Relaxed structures: Pm-3n W(111) on Pbcn W2C(101)

2 cells of W(111) on 2 of W2C(101), with [10-1] along [10-1]; the film is strained by −1.6% and −1.7% in the plane and +1.6% along its normal. The learned potential PET-MAD placed the film on the substrate, for up to three pairs of terminations. DFT then relaxed up to 6 Å on each side of the interface, with the rest of the substrate held and the rest of the film rigid, and the same atoms of each slab alone.

The interface (C28W120), relaxed in r2SCAN+rVV10:
148
Lattice="0 7.0081 0 -12.126 0 0 0 0 35.84" pbc="T T F"
C -9.973 1.504 6.507
C -3.91 1.504 6.507
W -8.326 2.775 6.655
W -2.263 2.775 6.655
W -11.466 2.984 6.734
W -5.403 2.984 6.734
C -11.417 5.002 6.729
C -5.354 5.002 6.729
W -11.27 6.998 7.166
W -5.207 6.998 7.166
W -8.492 0.186 7.282
W -2.429 0.186 7.282
W -9.813 4.924 8.152
W -3.751 4.924 8.152
W -6.813 4.869 8.292
W -0.75 4.869 8.292
C -8.355 3.426 8.547
C -2.292 3.426 8.547
C -6.799 6.933 8.527
C -0.736 6.933 8.527
W -9.878 1.967 8.827
W -6.773 2.012 8.781
W -3.815 1.967 8.827
W -0.71 2.012 8.781
W -11.366 6.766 10.021
W -8.348 6.793 9.982
W -5.303 6.766 10.021
W -2.285 6.793 9.982
C -9.831 5.332 10.248
C -3.768 5.332 10.248
C -11.383 1.848 10.312
C -5.32 1.848 10.312
W -11.38 3.945 10.537
W -5.317 3.945 10.537
W -8.341 3.887 10.585
W -2.277 3.887 10.585
W -9.839 1.732 11.724
W -3.776 1.732 11.724
W -6.808 1.69 11.772
W -0.745 1.69 11.772
C -8.36 0.271 12.031
C -2.297 0.271 12.031
C -6.797 3.775 12.031
C -0.734 3.775 12.031
W -9.839 5.818 12.337
W -3.776 5.818 12.337
W -6.808 5.861 12.29
W -0.745 5.861 12.29
W -2.274 3.622 13.441
W -11.393 3.604 13.505
W -5.304 3.616 13.458
W -8.354 3.674 13.486
C -9.829 2.206 13.79
C -3.759 2.167 13.754
C -11.38 5.695 13.783
C -5.312 5.69 13.782
W -5.307 0.757 14.026
W -8.33 0.745 14.087
W -2.252 0.724 14.112
W -11.372 0.775 14.056
W -9.801 5.597 15.233
W -0.774 5.576 15.211
W -6.798 5.497 15.253
W -3.784 5.569 15.279
C -6.782 0.573 15.511
C -2.294 4.122 15.451
C -0.759 0.55 15.628
C -8.34 4.111 15.561
W -3.901 2.791 15.726
W -0.853 2.581 15.803
W -6.784 2.673 15.798
W -9.765 2.6 15.856
W -5.254 0.276 16.948
W -8.356 0.42 16.909
W -11.259 0.467 17.021
W -11.414 4.508 17.074
C -3.21 6.442 17.212
C -11.402 2.486 17.288
C -5.277 2.332 17.377
W -2.28 4.423 17.52
W -5.296 4.407 17.588
W -8.335 4.675 17.632
C -9.866 6.043 17.573
W -2.976 1.54 17.805
W -1.225 6.714 18.329
W -7.317 2.335 18.396
W -9.957 2.51 18.908
W -0.679 2.612 18.957
W -6.678 6.354 19.149
W -3.865 6.005 19.232
W -4.966 1.669 19.436
W -10.973 5.276 19.38
W -9.134 0.028 19.66
W -3.171 3.456 19.914
W -11.765 0.804 20.525
W -8.683 4.196 20.567
W -5.79 4.295 20.593
W -1.162 5.157 20.584
W -2.601 0.746 20.657
W -7.135 1.643 20.858
W -11.243 3.397 21.345
W -5.176 6.892 21.484
W -9.284 1.656 22.1
W -1.62 2.544 22.098
W -3.149 5.173 22.121
W -7.763 6.031 22.083
W -10.705 6.078 22.072
W -4.668 2.603 22.16
W -1.116 6.913 22.845
W -7.226 3.438 22.893
W -6.707 0.775 23.628
W -3.64 0.8 23.609
W -11.274 1.661 23.583
W -9.74 4.296 23.587
W -0.618 4.307 23.585
W -5.191 5.159 23.614
W -3.159 3.426 24.344
W -9.222 6.93 24.344
W -1.137 1.68 25.102
W -8.724 2.549 25.101
W -5.678 2.544 25.101
W -7.2 5.184 25.102
W -11.741 6.048 25.101
W -2.661 6.053 25.101
W -11.245 3.422 25.817
W -5.182 6.926 25.817
W -7.715 0.755 26.549
W -3.197 1.698 26.549
W -1.652 4.259 26.549
W -9.26 5.202 26.549
W -10.701 0.813 26.554
W -4.638 4.317 26.554
W -7.204 3.425 27.213
W -1.141 6.929 27.213
W -5.251 1.624 28.06
W -0.567 2.513 28.056
W -9.738 2.631 28.058
W -11.314 5.128 28.06
W -6.63 6.017 28.056
W -3.675 6.135 28.058
W -3.166 3.42 28.806
W -9.229 6.924 28.806
W -11.748 0.508 29.348
W -2.427 0.959 29.347
W -7.466 1.806 29.345
W -5.685 4.013 29.348
W -8.49 4.463 29.347
W -1.403 5.31 29.345

The strained slab of Pm-3n W(111) alone (W64), relaxed in r2SCAN+rVV10:
64
Lattice="0 7.0081 0 -12.126 0 0 0 0 24" pbc="T T F"
W -0.991 6.947 6.65
W -7.052 3.443 6.65
W -4.821 1.608 7.22
W -9.738 2.431 7.207
W -0.525 2.74 7.23
W -10.886 5.106 7.221
W -3.68 5.94 7.208
W -6.587 6.247 7.229
W -3.002 3.441 7.832
W -9.066 6.941 7.832
W -2.508 0.761 8.55
W -11.615 0.84 8.563
W -6.977 1.693 8.562
W -8.571 4.263 8.551
W -5.552 4.343 8.564
W -0.915 5.199 8.562
W -11.076 3.433 9.409
W -5.013 6.937 9.409
W -9.039 1.673 10.069
W -4.503 2.581 10.084
W -1.498 2.552 10.074
W -2.976 5.178 10.07
W -10.567 6.085 10.084
W -7.561 6.055 10.075
W -7.035 3.433 10.824
W -0.972 6.938 10.824
W -6.524 0.817 11.568
W -3.487 0.8 11.564
W -11.089 1.67 11.563
W -9.55 4.304 11.564
W -0.461 4.322 11.569
W -5.026 5.174 11.564
W -2.987 3.441 12.306
W -9.05 6.945 12.306
W -0.965 1.694 13.064
W -8.552 2.563 13.063
W -5.505 2.559 13.063
W -7.028 5.198 13.064
W -11.568 6.063 13.063
W -2.489 6.067 13.063
W -11.073 3.436 13.778
W -5.01 6.94 13.778
W -10.529 0.827 14.516
W -7.543 0.77 14.511
W -3.025 1.712 14.511
W -4.466 4.332 14.516
W -1.48 4.274 14.511
W -9.088 5.216 14.511
W -7.032 3.439 15.174
W -0.969 6.943 15.174
W -5.079 1.638 16.022
W -0.395 2.527 16.017
W -9.566 2.646 16.02
W -11.142 5.142 16.022
W -6.458 6.032 16.017
W -3.503 6.15 16.02
W -2.994 3.434 16.767
W -9.057 6.938 16.767
W -11.576 0.523 17.309
W -2.255 0.973 17.309
W -7.294 1.821 17.307
W -5.513 4.027 17.309
W -8.318 4.477 17.309
W -1.231 5.325 17.307

The interface (C28W120), relaxed in r2SCAN+rVV10:
148
Lattice="0 7.0081 0 -12.126 0 0 0 0 38.4" pbc="T T F"
C -9.976 1.391 7.491
C -3.913 1.391 7.491
C -11.453 4.933 7.643
C -5.389 4.933 7.643
W -11.318 2.894 7.706
W -5.255 2.894 7.706
W -11.368 6.919 8.044
W -5.305 6.919 8.044
W -8.529 0.171 8.198
W -2.466 0.171 8.198
W -9.796 4.923 9.101
W -3.732 4.923 9.101
W -6.819 4.829 9.23
W -0.755 4.829 9.23
C -8.334 3.446 9.3
C -2.271 3.446 9.3
C -6.81 6.939 9.431
C -0.747 6.939 9.431
W -9.818 2.037 9.646
W -3.755 2.037 9.646
W -6.808 2.058 9.614
W -0.745 2.058 9.614
W -11.357 6.781 10.909
W -8.329 6.783 10.861
W -5.294 6.781 10.909
W -2.266 6.783 10.861
C -11.379 1.851 11.141
C -5.316 1.851 11.141
C -9.837 5.332 11.15
C -3.774 5.332 11.15
W -11.393 3.931 11.414
W -5.33 3.931 11.414
W -8.351 3.883 11.481
W -2.288 3.883 11.481
W -9.839 1.732 12.599
W -6.808 1.69 12.647
W -3.776 1.732 12.599
W -0.745 1.69 12.647
C -8.36 0.271 12.906
C -2.297 0.271 12.906
C -6.797 3.775 12.906
C -0.734 3.775 12.906
W -9.839 5.818 13.213
W -3.776 5.818 13.213
W -6.808 5.861 13.165
W -0.745 5.861 13.165
W -2.293 3.59 14.315
W -11.378 3.602 14.381
W -8.314 3.646 14.394
W -5.341 3.588 14.391
C -11.369 5.691 14.629
C -5.342 5.715 14.635
C -9.805 2.196 14.655
C -3.788 2.153 14.665
W -11.336 0.764 14.887
W -8.321 0.749 15.017
W -2.296 0.691 14.956
W -5.374 0.812 14.988
W -3.738 5.545 15.97
W -0.716 5.422 16.081
W -6.832 5.542 16.124
W -9.872 5.575 16.147
C -0.715 0.597 16.297
C -2.328 4.046 16.342
C -8.339 4.146 16.499
C -6.778 0.58 16.583
W -3.805 2.534 16.742
W -9.859 2.719 16.71
W -6.838 2.672 16.781
W -0.81 2.682 16.766
W -2.119 0.104 17.725
W -11.36 0.483 17.76
W -8.419 0.523 17.933
C -3.799 5.964 18.047
W -5.269 4.512 18.06
W -5.395 0.356 18.163
C -11.387 2.589 18.195
C -9.946 6.024 18.213
W -2.397 4.428 18.397
C -5.216 2.415 18.472
W -11.578 4.659 18.511
W -8.33 4.783 18.59
W -3.003 1.771 19.211
W -9.595 2.557 19.348
W -6.921 2.754 19.851
W -0.123 2.02 20.03
W -1.058 6.427 20.122
W -10.276 6.682 20.196
W -6.032 5.63 20.3
W -4.335 3.439 20.388
W -7.818 0.37 20.718
W -1.698 3.946 20.911
W -8.354 4.536 21.519
W -11.237 4.609 21.5
W -5.261 1.219 21.601
W -2.259 1.181 21.7
W -3.801 5.698 21.706
W -9.984 2.002 21.783
W -11.876 0.271 22.389
W -5.878 3.841 22.441
W -7.815 2.031 23.107
W -3.293 2.993 23.14
W -0.247 2.973 23.091
W -1.757 5.596 23.143
W -9.315 6.403 23.067
W -6.362 6.485 23.087
W -3.819 0.343 23.875
W -9.845 3.819 23.875
W -10.356 1.165 24.605
W -1.264 1.204 24.597
W -5.816 2.075 24.613
W -7.349 4.707 24.595
W -4.307 4.724 24.617
W -11.86 5.552 24.612
W -7.842 0.326 25.343
W -1.768 3.822 25.345
W -3.792 2.086 26.096
W -8.338 2.95 26.096
W -11.385 2.954 26.095
W -9.855 5.59 26.096
W -5.322 6.458 26.095
W -2.275 6.454 26.096
W -11.879 0.324 26.818
W -5.816 3.828 26.818
W -9.351 1.181 27.562
W -6.339 1.211 27.566
W -1.754 2.088 27.562
W -3.288 4.685 27.562
W -0.276 4.715 27.566
W -7.817 5.593 27.562
W -3.793 0.326 28.231
W -9.856 3.83 28.231
W -11.823 2.055 29.075
W -4.343 2.921 29.076
W -7.338 3.009 29.076
W -5.76 5.559 29.075
W -10.407 6.425 29.076
W -1.275 6.514 29.076
W -7.836 0.322 29.806
W -1.773 3.826 29.806
W -5.302 0.995 30.429
W -2.45 1.302 30.428
W -9.679 2.184 30.434
W -11.365 4.499 30.429
W -8.513 4.806 30.428
W -3.616 5.688 30.434
W -11.876 0.323 30.97
W -5.813 3.827 30.97

The strained slab of Pm-3n W(111) alone (W64), relaxed in r2SCAN+rVV10:
64
Lattice="0 7.0081 0 -12.126 0 0 0 0 24" pbc="T T F"
W -12.085 2.012 6.675
W -7.01 2.846 6.672
W -4.24 3.337 6.659
W -6.022 5.519 6.676
W -0.947 6.349 6.672
W -10.305 6.841 6.658
W -7.786 0.391 7.237
W -1.722 3.893 7.238
W -2.23 1.188 7.935
W -8.294 4.693 7.934
W -5.173 1.298 7.952
W -9.85 2.19 7.952
W -11.236 4.802 7.954
W -3.787 5.693 7.952
W -11.815 0.387 8.812
W -5.752 3.892 8.81
W -7.803 2.115 9.464
W -3.193 2.992 9.461
W -0.202 3.055 9.451
W -1.741 5.618 9.464
W -9.255 6.496 9.46
W -6.266 6.56 9.451
W -3.73 0.385 10.207
W -9.792 3.89 10.207
W -10.294 1.267 10.942
W -1.21 1.269 10.946
W -7.271 4.773 10.947
W -4.231 4.77 10.944
W -11.815 5.629 10.95
W -5.752 2.126 10.951
W -7.776 0.386 11.692
W -1.712 3.89 11.693
W -3.732 2.151 12.441
W -11.325 3.019 12.439
W -8.278 3.015 12.44
W -9.795 5.655 12.441
W -5.262 6.523 12.439
W -2.215 6.519 12.44
W -11.819 0.389 13.162
W -5.756 3.893 13.162
W -9.291 1.246 13.906
W -6.279 1.276 13.91
W -1.694 2.153 13.906
W -3.228 4.75 13.906
W -0.216 4.78 13.91
W -7.757 5.657 13.906
W -3.733 0.391 14.575
W -9.796 3.895 14.575
W -11.763 2.12 15.419
W -4.283 2.986 15.42
W -7.278 3.074 15.421
W -5.699 5.624 15.419
W -10.346 6.49 15.42
W -1.215 6.578 15.421
W -7.776 0.387 16.151
W -1.713 3.891 16.151
W -5.242 1.06 16.773
W -2.39 1.367 16.773
W -9.619 2.249 16.778
W -11.305 4.564 16.773
W -8.453 4.871 16.773
W -3.556 5.753 16.778
W -11.816 0.388 17.314
W -5.753 3.892 17.314

The interface (C28W120), relaxed in r2SCAN+rVV10:
148
Lattice="0 7.0081 0 -12.126 0 0 0 0 38.4" pbc="T T F"
C -9.973 1.504 7.603
C -3.91 1.504 7.603
W -8.326 2.775 7.75
W -2.263 2.775 7.75
W -11.466 2.984 7.83
W -5.403 2.984 7.83
C -11.417 5.002 7.824
C -5.354 5.002 7.824
W -11.27 6.998 8.261
W -5.207 6.998 8.261
W -8.492 0.186 8.378
W -2.429 0.186 8.378
W -9.813 4.924 9.247
W -3.751 4.924 9.247
W -6.813 4.869 9.387
W -0.75 4.869 9.387
C -8.355 3.426 9.642
C -2.292 3.426 9.642
C -6.799 6.933 9.623
C -0.736 6.933 9.623
W -9.878 1.967 9.923
W -6.773 2.012 9.876
W -3.815 1.967 9.923
W -0.71 2.012 9.876
W -11.366 6.766 11.116
W -8.348 6.793 11.078
W -5.303 6.766 11.116
W -2.285 6.793 11.078
C -9.831 5.332 11.343
C -3.768 5.332 11.343
C -11.383 1.848 11.408
C -5.32 1.848 11.408
W -11.38 3.945 11.633
W -5.317 3.945 11.633
W -8.341 3.887 11.68
W -2.277 3.887 11.68
W -9.839 1.732 12.82
W -3.776 1.732 12.82
W -6.808 1.69 12.867
W -0.745 1.69 12.867
C -8.36 0.271 13.126
C -2.297 0.271 13.126
C -6.797 3.775 13.126
C -0.734 3.775 13.126
W -9.839 5.818 13.433
W -3.776 5.818 13.433
W -6.808 5.861 13.385
W -0.745 5.861 13.385
W -11.389 3.62 14.58
W -5.301 3.58 14.584
W -2.296 3.644 14.553
W -8.364 3.663 14.563
C -5.338 5.685 14.842
C -9.846 2.2 14.876
C -3.744 2.162 14.916
C -11.357 5.721 14.869
W -5.317 0.771 15.104
W -8.367 0.717 15.165
W -2.273 0.682 15.211
W -11.414 0.81 15.192
W -6.798 5.519 16.336
W -3.803 5.468 16.262
W -9.751 5.648 16.318
W -0.773 5.562 16.284
C -6.823 0.587 16.59
C -2.275 4.084 16.604
C -8.346 4.115 16.665
C -0.786 0.551 16.777
W -6.798 2.688 16.842
W -9.745 2.542 16.95
W -0.799 2.617 16.88
W -3.699 2.571 16.977
W -5.26 0.383 17.947
W -8.354 0.5 18.069
W -11.298 4.452 18.061
W -11.376 0.416 18.223
C -3.675 6.037 18.225
C -5.376 2.437 18.272
W -2.261 0.635 18.383
C -11.394 2.44 18.377
W -5.231 4.461 18.59
W -2.054 4.713 18.598
C -9.847 6.02 18.568
W -8.373 4.577 18.778
W -9.97 2.537 19.943
W -0.806 2.672 19.887
W -6.778 6.369 20.049
W -5.103 1.859 20.221
W -11.223 5.37 20.345
W -3.927 6.142 20.255
W -9.269 0.045 20.614
W -3.25 3.544 20.736
W -11.91 0.882 21.454
W -2.708 0.928 21.502
W -7.33 1.843 21.523
W -8.823 4.317 21.538
W -5.888 4.42 21.479
W -1.323 5.331 21.52
W -11.386 3.498 22.239
W -5.33 0.071 22.352
W -9.377 1.739 22.948
W -4.785 2.714 23.01
W -1.754 2.697 22.979
W -3.311 5.287 23.016
W -10.835 6.165 22.988
W -7.86 6.173 22.98
W -1.26 0.04 23.741
W -7.34 3.53 23.75
W -6.834 0.925 24.49
W -3.775 0.93 24.496
W -11.385 1.786 24.467
W -9.861 4.406 24.481
W -0.752 4.434 24.488
W -5.332 5.288 24.497
W -9.356 0.038 25.221
W -3.277 3.551 25.234
W -1.266 1.806 25.976
W -8.846 2.67 25.976
W -5.799 2.675 25.975
W -7.329 5.31 25.976
W -11.862 6.179 25.975
W -2.783 6.174 25.976
W -5.305 0.044 26.698
W -11.368 3.548 26.698
W -10.845 0.931 27.446
W -7.833 0.901 27.442
W -3.304 1.809 27.442
W -4.782 4.435 27.446
W -1.77 4.405 27.442
W -9.367 5.313 27.442
W -1.265 0.046 28.111
W -7.328 3.55 28.111
W -5.361 1.775 28.955
W -0.715 2.641 28.956
W -9.845 2.73 28.957
W -11.424 5.279 28.955
W -6.778 6.145 28.956
W -3.783 6.234 28.957
W -9.348 0.042 29.686
W -3.285 3.546 29.686
W -11.882 0.715 30.309
W -2.608 1.022 30.308
W -7.505 1.904 30.314
W -5.819 4.219 30.309
W -8.671 4.526 30.308
W -1.442 5.408 30.314
W -5.308 0.043 30.85
W -11.371 3.547 30.85
